Relaxed structures from a DFT study of gaseous SiMe3(OPh); name: trimethyl(phenoxy)silane

They can include metastable forms and fragments. An ion may have rearranged or come apart. Learned potentials proposed many of the starting structures.

The cation of SiMe3(OPh) (9 C, 14 H, 1 O and 1 Si atoms, charge +1, doublet), relaxed in ωB97X-D3(BJ):
25
pbc="F F F"
Si -1.295 -1.172 -0.128
C -1.358 -0.94 -1.963
H -2.325 -1.326 -2.328
H -0.566 -1.519 -2.462
H -1.283 0.109 -2.284
C -1.379 -2.936 0.397
H -0.62 -3.543 -0.121
H -2.369 -3.351 0.149
H -1.231 -3.043 1.482
C -2.403 -0.053 0.846
H -2.182 -0.114 1.923
H -3.443 -0.39 0.706
H -2.358 1.002 0.537
C 2.417 0.252 0.823
C 3.222 1.363 0.794
C 2.732 2.572 0.243
C 1.414 2.658 -0.282
C 0.588 1.564 -0.262
C 1.072 0.325 0.296
O 0.363 -0.744 0.352
H 2.749 -0.704 1.235
H 4.239 1.32 1.191
H 3.377 3.455 0.22
H 1.064 3.603 -0.704
H -0.427 1.612 -0.66

The neutral form of SiMe2(OPh) (8 C, 11 H, 1 O and 1 Si atoms, doublet), relaxed in ωB97X-D3(BJ):
21
pbc="F F F"
Si 1.233 1.03 1.244
C 2.885 0.656 2.032
H 2.919 -0.403 2.342
H 3.044 1.286 2.921
H 3.711 0.836 1.328
C -0.202 0.662 2.394
H -0.156 1.303 3.288
H -0.155 -0.392 2.717
H -1.17 0.827 1.899
C -0.123 -1.506 -1.394
C -1.218 -1.762 -2.218
C -2.133 -0.75 -2.52
C -1.938 0.528 -1.993
C -0.844 0.796 -1.169
C 0.064 -0.225 -0.864
O 1.154 -0.009 -0.068
H 0.6 -2.287 -1.148
H -1.358 -2.766 -2.629
H -2.99 -0.955 -3.167
H -2.643 1.331 -2.228
H -0.679 1.801 -0.768

The cation of SiMe2(OPh) (8 C, 11 H, 1 O and 1 Si atoms, charge +1, singlet), relaxed in ωB97X-D3(BJ):
21
pbc="F F F"
Si 1.278 0.367 1.416
C 2.949 0.605 2.086
H 3.197 -0.244 2.747
H 2.983 1.518 2.705
H 3.699 0.666 1.284
C -0.256 0.496 2.386
H -0.529 1.562 2.486
H -0.103 0.098 3.402
H -1.086 -0.027 1.888
C -0.117 -1.466 -1.474
C -1.243 -1.687 -2.269
C -2.157 -0.656 -2.504
C -1.947 0.607 -1.948
C -0.826 0.846 -1.149
C 0.06 -0.201 -0.927
O 1.21 0.024 -0.128
H 0.615 -2.256 -1.288
H -1.403 -2.673 -2.71
H -3.033 -0.837 -3.131
H -2.654 1.418 -2.142
H -0.636 1.839 -0.731

The anion of SiMe2(OPh) (8 C, 11 H, 1 O and 1 Si atoms, charge -1, singlet), relaxed in ωB97X-D3(BJ):
21
pbc="F F F"
Si -1.511 0.764 1.299
C -1.689 -0.069 3.031
H -0.999 0.381 3.766
H -2.718 0.085 3.408
H -1.492 -1.157 2.991
C -2.613 -0.491 0.31
H -2.308 -1.539 0.496
H -3.665 -0.376 0.634
H -2.586 -0.315 -0.779
C 2.111 -0.438 -0.155
C 2.916 -0.335 -1.287
C 2.464 0.335 -2.432
C 1.184 0.899 -2.41
C 0.363 0.797 -1.287
C 0.81 0.122 -0.127
O 0.081 -0.02 0.967
H 2.46 -0.957 0.742
H 3.916 -0.784 -1.277
H 3.097 0.415 -3.321
H 0.81 1.433 -3.292
H -0.631 1.249 -1.277
